Relaxed point defects in Si2Al35P35 (P3m1)

Each is one defect in a periodic cell, named by the atoms that it adds and removes. Nearby atoms may have rearranged, and its site needn't be the most stable one. Unless it was free, the lattice is the bulk crystal's, which may come from another functional.

One interstitial Si atom (Al35P35Si3, charge +1, atomic moments summing to 0.3 μB), loosely relaxed in r2SCAN:
73
Lattice="-5.8004 -10.0466 0 -11.6008 0 0 0 0 -12.7101" pbc="T T T"
Al -11.587 -6.69 -12.707
Si -15.523 -8.975 -10.947
Si -0.076 -0.047 -10.411
P -13.456 -10.038 -10.331
P -9.681 -10.037 -10.344
P -11.571 -6.677 -10.328
P -7.747 -6.679 -10.341
P -3.823 -6.614 -10.324
P -9.662 -3.378 -10.341
P -5.822 -3.352 -10.343
P -1.935 -3.347 -10.345
Al -13.472 -7.765 -9.479
Al -9.656 -7.809 -9.523
Al -5.824 -7.74 -9.503
Al -11.601 -4.454 -9.524
Al -7.738 -4.469 -9.522
Al -3.865 -4.365 -9.505
Al -9.623 -1.192 -9.503
Al -5.728 -1.159 -9.5
Al -2.043 -1.174 -9.478
P -9.658 -7.815 -7.153
P -11.6 -4.459 -7.153
P -13.529 -7.811 -7.128
P -5.793 -7.81 -7.147
P -7.727 -4.462 -7.15
P -3.862 -4.453 -7.143
P -9.656 -1.117 -7.149
P -5.793 -1.117 -7.141
P -1.948 -1.123 -7.129
Al -11.586 -6.691 -6.358
Al -7.734 -6.693 -6.355
Al -3.868 -6.689 -6.352
Al -9.666 -3.356 -6.357
Al -7.729 -0.002 -6.351
Al -0.002 -0.003 -6.389
Al -9.673 -10.038 -6.34
Al -13.531 -3.354 -6.339
Al -5.799 -3.349 -6.344
P -9.688 -10.042 -3.97
P -11.597 -6.696 -3.985
P -7.744 -6.696 -3.976
P -3.877 -6.7 -3.972
P -9.674 -3.362 -3.98
P -5.804 -3.353 -3.973
P -1.94 -3.362 -3.969
P -7.744 -0.004 -3.972
P -0.015 -0.009 -4.01
Al -13.529 -7.808 -3.205
Al -9.672 -7.812 -3.18
Al -5.813 -7.831 -3.222
Al -11.605 -4.471 -3.182
Al -7.734 -4.464 -3.184
Al -3.874 -4.467 -3.177
Al -9.689 -1.123 -3.227
Al -5.808 -1.123 -3.18
Al -1.948 -1.119 -3.225
P -5.815 -7.888 -0.818
P -13.501 -7.793 -0.827
P -9.667 -7.815 -0.8
P -11.606 -4.467 -0.802
P -7.725 -4.461 -0.803
P -3.865 -4.479 -0.8
P -9.734 -1.101 -0.824
P -5.811 -1.112 -0.804
P -1.898 -1.09 -0.838
Al -13.564 -10.011 -0.03
Al -9.67 -10.045 -0.016
Al -15.45 -6.742 -0.021
Al -7.749 -6.705 -0.002
Al -9.685 -3.365 -0.004
Al -5.791 -3.344 -0.016
Al -1.933 -3.343 -0.016
Si -11.606 -0.012 -0.047

One interstitial Si atom (Al35P35Si3, charge +3, atomic moments summing to 0.5 μB), loosely relaxed in r2SCAN:
73
Lattice="-5.8004 -10.0466 0 -11.6008 0 0 0 0 -12.7101" pbc="T T T"
Si -5.798 -10.043 -12.665
Al -13.649 -9.976 -12.568
Al -9.55 -9.983 -12.571
Al -15.46 -6.717 -12.645
Al -11.595 -6.695 -12.635
Al -7.743 -6.715 -12.646
Al -5.79 -3.486 -12.57
Al -13.505 -3.359 -12.633
Al -9.68 -3.356 -12.634
Si -5.813 -10.041 -10.354
P -11.602 -6.699 -10.272
P -7.747 -6.687 -10.283
P -3.872 -6.689 -10.283
P -13.548 -3.375 -10.276
P -9.659 -3.368 -10.278
P -13.568 -10.027 -10.221
P -9.658 -10.039 -10.226
P -5.802 -3.404 -10.217
Al -5.813 -1.123 -9.703
Al -13.542 -7.778 -9.492
Al -9.665 -7.789 -9.489
Al -5.807 -7.797 -9.512
Al -11.598 -4.463 -9.498
Al -7.768 -4.49 -9.484
Al -3.835 -4.493 -9.485
Al -1.923 -1.154 -9.51
Al -9.695 -1.146 -9.51
P -5.798 -1.104 -7.192
P -13.533 -7.754 -7.107
P -9.666 -7.765 -7.104
P -5.799 -7.806 -7.12
P -11.587 -4.462 -7.115
P -7.763 -4.481 -7.096
P -3.815 -4.486 -7.098
P -1.895 -1.153 -7.116
P -9.698 -1.143 -7.117
Al -13.664 -9.967 -6.449
Al -9.54 -9.981 -6.445
Al -5.79 -3.471 -6.444
Al -5.801 -10.026 -6.338
Al -11.598 -6.668 -6.3
Al -7.711 -6.709 -6.298
Al -3.895 -6.709 -6.294
Al -13.502 -3.362 -6.297
Al -9.681 -3.354 -6.298
Al -5.811 -1.105 -4.937
P -5.813 -10.038 -3.958
P -11.61 -6.684 -3.931
P -7.735 -6.703 -3.922
P -3.887 -6.703 -3.917
P -13.522 -3.365 -3.926
P -9.685 -3.359 -3.927
P -5.806 -3.265 -3.874
P -7.696 -0.029 -3.91
P -3.928 -0.036 -3.897
Al -9.716 -1.151 -3.151
Al -13.519 -7.765 -3.117
Al -9.695 -7.77 -3.125
Al -5.811 -7.829 -3.125
Al -11.6 -4.469 -3.101
Al -7.787 -4.469 -3.119
Al -3.817 -4.47 -3.113
Al -1.898 -1.157 -3.147
Si -5.814 -1.108 -2.54
P -9.672 -7.817 -0.756
P -7.728 -4.466 -0.752
P -9.731 -1.084 -0.761
P -1.858 -1.09 -0.758
P -5.798 -7.887 -0.746
P -13.52 -7.812 -0.749
P -11.59 -4.472 -0.74
P -3.85 -4.468 -0.747
P -5.796 -1.136 -0.35

One interstitial Si atom (Al35P35Si3, charge -1, atomic moments summing to 0.3 μB), loosely relaxed in r2SCAN:
73
Lattice="-5.8004 -10.0466 0 -11.6008 0 0 0 0 -12.7101" pbc="T T T"
Al -13.599 -9.988 -12.67
Si -17.217 -9.82 -12.67
Al -7.701 -6.737 -12.692
Al -11.6 -6.647 -12.684
Al -9.669 -3.307 -12.683
Al -5.811 -3.337 -12.702
Al -4.029 -0.008 -12.697
Al -15.34 -6.599 -12.625
Al -13.542 -3.42 -12.647
Si -17.361 -10.026 -10.375
P -13.506 -10.015 -10.305
P -15.423 -6.667 -10.269
P -11.58 -6.68 -10.307
P -7.714 -6.683 -10.319
P -13.529 -3.367 -10.294
P -9.635 -3.349 -10.316
P -5.788 -3.347 -10.319
P -3.886 -0.008 -10.339
Al -1.925 -1.107 -9.593
Al -13.504 -7.793 -9.49
Al -9.638 -7.813 -9.549
Al -5.771 -7.788 -9.52
Al -11.567 -4.452 -9.519
Al -7.718 -4.466 -9.526
Al -3.856 -4.455 -9.506
Al -9.623 -1.108 -9.533
Al -5.801 -1.113 -9.538
P -9.634 -7.8 -7.166
P -9.62 -1.123 -7.151
P -5.795 -1.117 -7.16
P -1.918 -1.11 -7.186
P -13.506 -7.799 -7.114
P -5.769 -7.8 -7.132
P -11.556 -4.464 -7.146
P -7.704 -4.465 -7.135
P -3.853 -4.458 -7.136
Al -9.664 -10.038 -6.404
Al -13.505 -3.351 -6.395
Al -11.565 -0.007 -6.4
Al -13.516 -10.038 -6.337
Al -15.45 -6.689 -6.316
Al -11.564 -6.695 -6.329
Al -7.702 -6.7 -6.335
Al -9.634 -3.341 -6.337
Al -5.779 -3.339 -6.333
P -13.539 -10.032 -3.961
P -9.723 -10.036 -4.046
P -7.715 -6.701 -3.952
P -13.519 -3.414 -4.038
P -9.647 -3.352 -3.953
P -11.605 -0.048 -4.018
P -11.561 -6.714 -3.948
P -3.893 -6.725 -3.944
P -5.783 -3.347 -3.95
Al -2.013 -1.16 -3.322
Al -13.528 -7.79 -3.168
Al -11.586 -4.471 -3.18
Al -7.711 -4.469 -3.156
Al -3.844 -4.483 -3.165
Al -9.671 -1.103 -3.192
Al -5.807 -1.111 -3.156
Al -9.604 -7.857 -3.137
Al -5.843 -7.894 -3.12
Si -7.44 -9.613 -1.267
P -2.687 -1.591 -1.107
P -13.497 -7.773 -0.782
P -9.692 -7.798 -0.764
P -5.616 -7.653 -0.751
P -7.741 -4.465 -0.78
P -3.877 -4.46 -0.787
P -11.589 -4.419 -0.792
P -5.963 -1.101 -0.783
P -9.703 -1.037 -0.796

One interstitial P atom (Al35P36Si2, charge +1), loosely relaxed in r2SCAN:
73
Lattice="-5.8004 -10.0466 0 -11.6008 0 0 0 0 -12.7101" pbc="T T T"
Al -13.551 -10.026 -12.695
Al -15.459 -6.729 -12.688
Al -11.6 -6.696 -12.683
Al -7.753 -6.713 -12.699
Al -9.688 -3.361 -12.7
Si -0.111 -0.077 -10.53
P -15.643 -9.038 -10.404
P -9.637 -10.035 -10.332
P -11.57 -6.675 -10.311
P -7.736 -6.689 -10.324
P -3.789 -6.508 -10.33
P -9.666 -3.359 -10.324
P -5.813 -3.349 -10.328
P -1.914 -3.315 -10.334
P -7.54 -0.017 -10.337
Al -13.503 -7.786 -9.502
Al -9.657 -7.806 -9.51
Al -11.598 -4.455 -9.51
Al -7.731 -4.463 -9.51
Al -3.851 -4.329 -9.488
Al -5.686 -1.163 -9.485
Al -5.777 -7.649 -9.449
Al -9.519 -1.187 -9.446
Al -2.011 -1.158 -9.434
P -13.533 -7.812 -7.139
P -9.661 -7.809 -7.138
P -5.804 -7.796 -7.112
P -11.597 -4.462 -7.139
P -7.726 -4.461 -7.136
P -3.859 -4.447 -7.127
P -9.649 -1.13 -7.112
P -5.784 -1.118 -7.125
P -1.938 -1.118 -7.097
Al -17.391 -10.042 -6.373
Al -13.522 -10.04 -6.34
Al -9.675 -10.031 -6.33
Al -15.459 -6.689 -6.342
Al -11.6 -6.696 -6.345
Al -7.746 -6.687 -6.328
Al -13.527 -3.36 -6.328
Al -9.664 -3.367 -6.329
Al -5.796 -3.347 -6.331
P -9.694 -10.041 -3.968
P -11.609 -6.7 -3.964
P -7.752 -6.698 -3.951
P -3.877 -6.704 -3.96
P -13.545 -3.373 -3.966
P -9.675 -3.364 -3.953
P -5.809 -3.353 -3.963
P -7.745 -0.002 -3.96
P -0.012 -0.006 -3.998
Al -1.955 -1.127 -3.257
Al -13.538 -7.814 -3.168
Al -9.682 -7.816 -3.165
Al -5.813 -7.827 -3.204
Al -11.61 -4.473 -3.166
Al -7.733 -4.466 -3.165
Al -3.88 -4.47 -3.17
Al -9.685 -1.121 -3.209
Al -5.811 -1.124 -3.173
P -1.937 -1.117 -0.88
P -5.814 -7.896 -0.799
P -13.526 -7.81 -0.784
P -9.676 -7.816 -0.785
P -11.607 -4.471 -0.786
P -7.73 -4.466 -0.783
P -3.875 -4.481 -0.798
P -9.739 -1.093 -0.804
P -5.813 -1.12 -0.801
Si -0.074 -0.05 -0.137
Al -1.94 -3.357 -0.007
Al -5.793 -3.346 0
Al -3.878 0 -0.005

One interstitial P atom (Al35P36Si2, charge +3), loosely relaxed in r2SCAN:
73
Lattice="-5.8004 -10.0466 0 -11.6008 0 0 0 0 -12.7101" pbc="T T T"
P -15.563 -8.967 -10.949
P -13.56 -9.988 -10.357
P -15.42 -6.735 -10.368
P -11.551 -6.669 -10.351
P -7.775 -6.664 -10.37
P -9.662 -3.401 -10.367
Si -0.042 -0.031 -10.449
P -9.692 -10.034 -10.339
P -13.539 -3.37 -10.34
P -5.825 -3.36 -10.347
Al -9.658 -7.809 -9.502
Al -5.911 -7.703 -9.474
Al -11.596 -4.46 -9.503
Al -7.743 -4.468 -9.502
Al -9.632 -1.267 -9.477
Al -13.391 -7.733 -9.443
Al -3.878 -4.347 -9.445
Al -5.71 -1.18 -9.447
Al -2.081 -1.197 -9.427
P -13.524 -7.808 -7.116
P -9.658 -7.814 -7.145
P -5.795 -7.811 -7.143
P -11.595 -4.46 -7.145
P -7.73 -4.465 -7.146
P -3.866 -4.462 -7.118
P -9.661 -1.117 -7.145
P -5.798 -1.115 -7.118
P -1.946 -1.125 -7.105
Al -0.003 -0.004 -6.377
Al -9.671 -10.03 -6.323
Al -11.576 -6.685 -6.34
Al -7.744 -6.69 -6.342
Al -3.865 -6.696 -6.341
Al -13.521 -3.362 -6.325
Al -9.665 -3.363 -6.344
Al -5.813 -3.355 -6.332
Al -7.734 0 -6.342
P -11.597 -6.693 -3.976
P -7.743 -6.697 -3.971
P -3.871 -6.699 -3.97
P -9.672 -3.355 -3.974
P -1.939 -3.354 -3.959
P -5.804 -3.348 -3.97
P -7.739 -0.003 -3.971
P -3.877 0 -3.959
P -0.006 -0.001 -4.007
Al -13.525 -7.81 -3.216
Al -9.671 -7.814 -3.19
Al -5.807 -7.822 -3.238
Al -11.603 -4.466 -3.19
Al -7.731 -4.463 -3.199
Al -3.874 -4.462 -3.195
Al -9.68 -1.118 -3.24
Al -5.803 -1.121 -3.19
Al -1.931 -1.113 -3.23
P -5.81 -7.873 -0.824
P -13.5 -7.798 -0.827
P -9.667 -7.816 -0.81
P -11.602 -4.464 -0.811
P -7.721 -4.458 -0.817
P -3.865 -4.451 -0.808
P -9.725 -1.095 -0.825
P -5.787 -1.122 -0.802
P -1.888 -1.089 -0.815
Al -13.525 -10.024 -0.087
Al -15.44 -6.702 -0.097
Si -0.011 -0.006 -0.118
Al -9.666 -10.028 -0.014
Al -11.579 -6.685 -0.021
Al -7.76 -6.695 -0.033
Al -13.519 -3.355 -0.017
Al -9.68 -3.373 -0.031
Al -5.8 -3.35 -0.025

One interstitial P atom (Al35P36Si2, charge -1), loosely relaxed in r2SCAN:
73
Lattice="-5.8004 -10.0466 0 -11.6008 0 0 0 0 -12.7101" pbc="T T T"
Al -13.637 -10.01 -12.684
Si -5.86 -10.037 -12.701
Al -11.595 -6.732 -12.676
Al -7.773 -6.683 -12.697
Al -9.775 -3.33 -12.676
Al -3.931 -0.077 -12.708
Al -15.488 -6.916 -12.594
Al -13.341 -3.282 -12.59
Si -0.028 -0.02 -10.38
P -15.454 -6.735 -10.264
P -11.595 -6.733 -10.302
P -7.755 -6.703 -10.321
P -13.524 -3.404 -10.262
P -9.676 -3.374 -10.308
P -5.803 -3.386 -10.347
P -3.908 -0.051 -10.328
P -7.747 -0.032 -10.312
Al -13.52 -7.861 -9.504
Al -9.657 -7.864 -9.524
Al -5.824 -7.823 -9.527
Al -11.577 -4.501 -9.498
Al -7.743 -4.487 -9.543
Al -3.876 -4.495 -9.548
Al -5.821 -1.154 -9.541
Al -9.683 -1.139 -9.526
Al -1.965 -1.148 -9.531
P -7.737 -4.486 -7.154
P -3.863 -4.487 -7.166
P -5.809 -1.139 -7.153
P -9.648 -7.853 -7.131
P -13.513 -7.848 -7.137
P -5.799 -7.821 -7.14
P -11.577 -4.507 -7.133
P -9.669 -1.137 -7.138
P -1.941 -1.141 -7.143
Al -15.453 -6.726 -6.368
Al -13.517 -3.379 -6.375
Al -5.807 -3.371 -6.362
Al -0.009 -0.014 -6.365
Al -11.583 -6.737 -6.334
Al -7.726 -6.712 -6.327
Al -9.662 -3.365 -6.337
Al -7.742 -0.031 -6.335
Al -3.874 -0.044 -6.329
P -15.46 -6.705 -4.008
P -11.596 -6.735 -3.953
P -13.53 -3.393 -4.017
P -9.687 -3.364 -3.96
P -5.844 -3.362 -3.998
P -7.76 -0.018 -3.956
P -0.036 -0.006 -3.988
P -7.741 -6.706 -3.939
P -3.891 -0.046 -3.942
Al -9.664 -7.854 -3.15
Al -13.556 -7.825 -3.182
Al -5.782 -7.815 -3.18
Al -11.617 -4.485 -3.186
Al -3.907 -4.451 -3.155
Al -1.942 -1.176 -3.182
Al -9.716 -1.118 -3.195
Al -7.749 -4.469 -3.128
Al -5.835 -1.156 -3.141
P -4.816 -5.237 -1.054
P -3.652 -3.288 -1.042
P -9.683 -7.866 -0.774
P -5.863 -7.933 -0.79
P -13.534 -7.804 -0.791
P -11.606 -4.513 -0.798
P -7.891 -4.417 -0.758
P -9.802 -1.064 -0.79
P -5.962 -1.092 -0.771
P -1.872 -1.058 -0.792
Al -5.87 -3.362 -0.013

One interstitial P atom (Al35P36Si2, charge -3), relaxed in r2SCAN:
73
Lattice="-5.8004 -10.0466 0 -11.6008 0 0 0 0 -12.7101" pbc="T T T"
Al -9.855 -3.262 -12.603
Al -13.341 -3.244 -12.578
Si -11.624 -0.159 -12.638
P -7.747 -6.685 -10.419
P -3.895 -6.678 -10.438
P -5.812 -3.389 -10.416
P -7.744 -0.019 -10.358
P -3.894 -0.028 -10.355
P -11.615 -6.7 -10.348
P -9.7 -3.36 -10.252
Si -11.619 -0.054 -10.329
P -13.524 -3.362 -10.23
Al -13.577 -7.813 -9.608
Al -9.657 -7.824 -9.6
Al -5.815 -7.796 -9.62
Al -7.733 -4.49 -9.584
Al -3.889 -4.49 -9.587
Al -5.819 -1.153 -9.604
Al -11.606 -4.482 -9.47
Al -9.663 -1.132 -9.494
Al -1.967 -1.133 -9.487
P -13.538 -7.829 -7.21
P -9.677 -7.83 -7.203
P -5.806 -7.815 -7.203
P -7.737 -4.473 -7.185
P -3.866 -4.47 -7.191
P -5.806 -1.124 -7.203
P -11.6 -4.478 -7.102
P -9.666 -1.127 -7.113
P -1.949 -1.129 -7.109
Al -15.47 -6.711 -6.389
Al -11.611 -6.723 -6.362
Al -7.746 -6.713 -6.385
Al -5.804 -3.353 -6.377
Al -7.735 -0.007 -6.357
Al -3.885 -0.009 -6.356
Al -5.811 -10.033 -6.345
Al -9.653 -3.363 -6.311
Al -1.953 -3.365 -6.312
P -5.828 -9.987 -3.974
P -15.464 -6.714 -4.041
P -11.631 -6.707 -3.98
P -7.792 -6.723 -4.029
P -5.816 -3.335 -4.023
P -7.757 -0.011 -3.972
P -3.887 -0.014 -3.973
P -9.629 -3.388 -3.946
P -1.993 -3.387 -3.948
Al -13.574 -7.813 -3.191
Al -9.689 -7.82 -3.189
Al -11.613 -4.44 -3.198
Al -9.731 -1.133 -3.217
Al -5.819 -1.141 -3.184
Al -1.911 -1.141 -3.215
Al -5.826 -7.697 -3.031
Al -7.636 -4.543 -3.017
Al -3.987 -4.537 -3.001
P -5.753 -5.647 -1.616
P -13.598 -7.782 -0.81
P -9.641 -7.802 -0.811
P -11.605 -4.48 -0.809
P -5.815 -1.178 -0.809
P -9.762 -1.1 -0.801
P -1.872 -1.105 -0.804
P -5.813 -8.177 -0.683
P -8.024 -4.29 -0.678
P -3.561 -4.242 -0.676
Al -7.587 -6.609 -0.162
Al -4.03 -6.573 -0.175
Al -5.799 -3.566 -0.167
Al -13.568 -10.041 -0.036
Al -11.615 -6.707 -0.034
Al -3.87 -0.009 -0.034

One interstitial P atom (Al35P36Si2, charge +2, atomic moments summing to 0.5 μB), loosely relaxed in r2SCAN:
73
Lattice="-5.8004 -10.0466 0 -11.6008 0 0 0 0 -12.7101" pbc="T T T"
P -15.586 -8.998 -10.722
Si -0.084 -0.058 -10.474
P -13.453 -10.024 -10.351
P -7.758 -6.674 -10.36
P -15.407 -6.626 -10.351
P -9.663 -3.384 -10.359
P -9.674 -10.036 -10.344
P -11.551 -6.666 -10.342
P -5.817 -3.353 -10.347
P -1.932 -3.348 -10.345
Al -9.654 -7.81 -9.513
Al -13.426 -7.745 -9.476
Al -5.853 -7.69 -9.486
Al -11.598 -4.452 -9.514
Al -7.734 -4.464 -9.516
Al -3.869 -4.358 -9.48
Al -9.592 -1.229 -9.488
Al -5.716 -1.167 -9.477
Al -2.062 -1.186 -9.436
P -9.66 -7.813 -7.15
P -11.598 -4.46 -7.15
P -7.729 -4.462 -7.151
P -13.524 -7.808 -7.133
P -5.797 -7.806 -7.147
P -3.864 -4.455 -7.134
P -9.657 -1.118 -7.149
P -5.793 -1.118 -7.132
P -1.948 -1.125 -7.107
Al -13.528 -10.044 -6.351
Al -3.862 -6.691 -6.351
Al -9.666 -3.361 -6.35
Al -0.001 -0.001 -6.388
Al -9.677 -10.032 -6.333
Al -11.585 -6.689 -6.348
Al -7.743 -6.689 -6.348
Al -13.527 -3.362 -6.332
Al -5.805 -3.352 -6.34
P -9.686 -10.043 -3.969
P -11.602 -6.698 -3.977
P -7.742 -6.698 -3.974
P -3.876 -6.701 -3.976
P -9.675 -3.355 -3.976
P -5.805 -3.352 -3.974
P -1.941 -3.361 -3.968
P -7.742 -0.002 -3.975
P -0.009 -0.004 -4.015
Al -13.534 -7.811 -3.204
Al -9.673 -7.813 -3.188
Al -5.81 -7.828 -3.227
Al -11.606 -4.47 -3.189
Al -7.734 -4.463 -3.195
Al -3.875 -4.467 -3.189
Al -9.683 -1.117 -3.231
Al -5.807 -1.123 -3.189
Al -1.942 -1.117 -3.245
P -5.811 -7.888 -0.817
P -13.51 -7.801 -0.818
P -9.669 -7.816 -0.808
P -11.606 -4.468 -0.81
P -7.726 -4.46 -0.813
P -3.868 -4.468 -0.809
P -9.731 -1.093 -0.822
P -5.801 -1.121 -0.809
P -1.908 -1.099 -0.849
Si -0.036 -0.026 -0.116
Al -13.54 -10.021 -0.048
Al -9.673 -10.037 -0.019
Al -15.449 -6.72 -0.046
Al -11.587 -6.691 -0.01
Al -7.755 -6.703 -0.024
Al -13.529 -3.354 -0.021
Al -9.685 -3.367 -0.024
Al -5.796 -3.349 -0.022

One interstitial P atom (Al35P36Si2, charge -2, atomic moments summing to 0.4 μB), loosely relaxed in r2SCAN:
73
Lattice="-5.8004 -10.0466 0 -11.6008 0 0 0 0 -12.7101" pbc="T T T"
Si -11.679 -0.15 -12.676
Al -13.377 -3.28 -12.609
Al -9.871 -3.292 -12.633
P -7.756 -6.689 -10.37
P -3.892 -6.68 -10.41
P -5.817 -3.387 -10.404
P -7.755 -0.021 -10.35
P -3.91 -0.032 -10.35
Si -0.031 -0.046 -10.362
P -11.615 -6.706 -10.34
P -13.54 -3.367 -10.266
P -9.701 -3.367 -10.278
Al -13.57 -7.819 -9.59
Al -9.668 -7.834 -9.575
Al -5.816 -7.804 -9.604
Al -7.742 -4.483 -9.571
Al -3.892 -4.486 -9.58
Al -5.831 -1.151 -9.589
Al -11.612 -4.482 -9.493
Al -9.68 -1.137 -9.516
Al -1.975 -1.13 -9.512
P -13.53 -7.826 -7.196
P -9.66 -7.826 -7.179
P -5.801 -7.811 -7.191
P -7.731 -4.469 -7.174
P -3.865 -4.47 -7.188
P -5.809 -1.121 -7.191
P -11.596 -4.479 -7.125
P -9.668 -1.13 -7.13
P -1.945 -1.118 -7.132
Al -5.806 -10.035 -6.359
Al -15.464 -6.71 -6.387
Al -11.599 -6.719 -6.364
Al -7.728 -6.703 -6.357
Al -1.94 -3.354 -6.357
Al -5.8 -3.35 -6.373
Al -7.741 -0.008 -6.36
Al -3.882 -0.011 -6.358
Al -9.656 -3.362 -6.328
P -5.817 -9.989 -3.983
P -15.443 -6.701 -4.024
P -11.601 -6.707 -3.981
P -7.743 -6.703 -3.978
P -9.632 -3.382 -3.958
P -1.944 -3.357 -3.995
P -5.795 -3.335 -4.007
P -7.756 -0.008 -3.974
P -3.882 -0.009 -3.972
Al -13.544 -7.813 -3.191
Al -9.664 -7.819 -3.173
Al -11.602 -4.449 -3.205
Al -9.723 -1.131 -3.217
Al -5.817 -1.129 -3.18
Al -1.911 -1.126 -3.223
Al -5.78 -7.723 -3.061
Al -7.651 -4.498 -3.051
Al -3.89 -4.482 -3.11
P -5.63 -5.576 -1.456
P -13.589 -7.797 -0.811
P -9.659 -7.824 -0.795
P -11.636 -4.501 -0.819
P -3.616 -4.261 -0.763
P -5.85 -1.175 -0.805
P -9.789 -1.101 -0.806
P -1.917 -1.134 -0.817
P -5.837 -8.133 -0.709
P -8.028 -4.344 -0.711
Al -7.654 -6.645 -0.066
Al -3.988 -6.637 -0.11
Al -5.846 -3.518 -0.121
Al -11.623 -6.722 -0.017
Al -7.797 0 -0.021
Al -3.902 -0.027 -0.022

Al in place of one Si atom (Al36P35Si, charge +3), relaxed in r2SCAN:
72
Lattice="-5.8004 -10.0466 0 -11.6008 0 0 0 0 -12.7101" pbc="T T T"
Al -11.595 -6.692 -12.701
Al -11.594 -0.003 -10.544
P -13.564 -10.02 -10.361
P -9.662 -10.025 -10.357
P -15.453 -6.738 -10.363
P -7.761 -6.715 -10.356
P -13.51 -3.36 -10.361
P -9.697 -3.359 -10.359
P -11.602 -6.701 -10.324
P -5.811 -3.353 -10.341
Al -13.51 -7.806 -9.486
Al -9.69 -7.806 -9.489
Al -11.6 -4.493 -9.492
Al -7.734 -4.461 -9.524
Al -3.896 -4.453 -9.51
Al -5.81 -1.143 -9.51
Al -5.816 -7.433 -9.323
Al -9.37 -1.31 -9.324
Al -2.218 -1.284 -9.33
P -7.731 -4.47 -7.158
P -3.862 -4.467 -7.151
P -13.529 -7.816 -7.137
P -9.668 -7.813 -7.137
P -5.801 -7.792 -7.064
P -11.597 -4.47 -7.14
P -9.634 -1.14 -7.057
P -5.793 -1.118 -7.15
P -1.956 -1.135 -7.059
Al -11.599 -0.009 -6.363
Al -13.496 -10.027 -6.314
Al -9.699 -10.024 -6.314
Al -15.43 -6.682 -6.32
Al -11.601 -6.699 -6.337
Al -7.773 -6.68 -6.317
Al -13.528 -3.394 -6.313
Al -9.668 -3.4 -6.313
Al -5.8 -3.353 -6.348
P -13.526 -10.042 -3.957
P -9.687 -10.04 -3.955
P -15.46 -6.691 -3.962
P -11.608 -6.701 -3.968
P -7.758 -6.689 -3.959
P -13.541 -3.368 -3.954
P -9.672 -3.372 -3.957
P -5.806 -3.35 -3.978
P -0.005 -0.002 -4.008
Al -5.807 -7.806 -3.269
Al -9.668 -1.123 -3.262
Al -1.94 -1.119 -3.257
Al -13.529 -7.81 -3.177
Al -9.682 -7.81 -3.175
Al -11.605 -4.479 -3.175
Al -7.726 -4.46 -3.178
Al -3.881 -4.461 -3.179
Al -5.803 -1.127 -3.177
P -5.799 -7.84 -0.878
P -9.701 -1.09 -0.867
P -1.877 -1.08 -0.861
P -13.517 -7.802 -0.797
P -9.67 -7.805 -0.794
P -11.595 -4.47 -0.796
P -7.719 -4.452 -0.795
P -3.863 -4.456 -0.796
P -5.794 -1.114 -0.794
Si -5.786 -10.022 -0.232
Al -15.455 -6.707 -0.053
Al -13.541 -10.026 -0.047
Al -9.652 -10.03 -0.043
Al -7.742 -6.701 -0.04
Al -13.512 -3.34 -0.047
Al -9.681 -3.346 -0.039
Al -5.792 -3.341 -0.01

Al in place of one P atom (Al36P34Si2, charge +2, atomic moments summing to 0.7 μB), relaxed in r2SCAN:
72
Lattice="-5.8004 -10.0466 0 -11.6008 0 0 0 0 -12.7101" pbc="T T T"
Al -9.629 -10.014 -12.705
Al -15.449 -6.675 -12.703
Al -7.728 -6.718 -12.692
Al -13.502 -3.341 -12.698
Si -17.144 -9.967 -10.441
Al -14.112 -9.941 -10.395
P -9.653 -3.543 -10.367
P -11.591 -6.767 -10.341
P -7.726 -6.724 -10.324
P -3.89 -6.553 -10.332
P -13.506 -3.334 -10.33
P -5.834 -3.329 -10.34
P -3.849 -0.012 -10.331
Al -9.644 -7.835 -9.504
Al -5.761 -7.723 -9.501
Al -11.638 -4.549 -9.519
Al -7.693 -4.525 -9.497
Al -3.871 -4.352 -9.512
Al -5.792 -1.15 -9.499
Al -1.861 -1.131 -9.505
Al -13.587 -7.556 -9.419
Al -10.04 -1.573 -9.277
P -13.545 -7.783 -7.094
P -9.652 -7.805 -7.141
P -5.78 -7.799 -7.136
P -11.599 -4.47 -7.146
P -7.715 -4.475 -7.136
P -3.857 -4.428 -7.143
P -5.803 -1.101 -7.142
P -1.92 -1.103 -7.143
P -9.681 -1.163 -7.041
Al -13.524 -10.033 -6.355
Al -9.658 -10.029 -6.354
Al -5.819 -10.019 -6.339
Al -11.58 -6.694 -6.337
Al -7.719 -6.703 -6.335
Al -3.884 -6.653 -6.33
Al -9.656 -3.417 -6.303
Al -13.523 -3.335 -6.339
Al -5.799 -3.342 -6.345
P -13.539 -10.043 -3.976
P -5.805 -10.034 -3.978
P -11.595 -6.703 -3.971
P -7.731 -6.706 -3.96
P -3.881 -6.671 -3.961
P -13.527 -3.343 -3.962
P -5.807 -3.345 -3.973
P -3.862 -0.001 -3.973
P -9.665 -3.392 -3.946
Al -9.682 -1.138 -3.272
Al -13.543 -7.793 -3.221
Al -9.663 -7.817 -3.181
Al -5.794 -7.813 -3.196
Al -11.61 -4.48 -3.173
Al -7.716 -4.48 -3.173
Al -3.866 -4.44 -3.178
Al -5.791 -1.117 -3.208
Al -1.919 -1.108 -3.199
P -9.719 -1.138 -0.872
P -5.773 -7.88 -0.794
P -13.527 -7.763 -0.835
P -9.651 -7.807 -0.801
P -11.602 -4.478 -0.798
P -7.7 -4.478 -0.795
P -3.848 -4.438 -0.799
P -5.749 -1.12 -0.817
P -1.833 -1.069 -0.789
Al -13.527 -10.026 -0.269
Si -11.537 -0.007 -0.069
Al -11.585 -6.705 -0.01
Al -9.669 -3.395 -0.034
Al -5.788 -3.346 -0.002
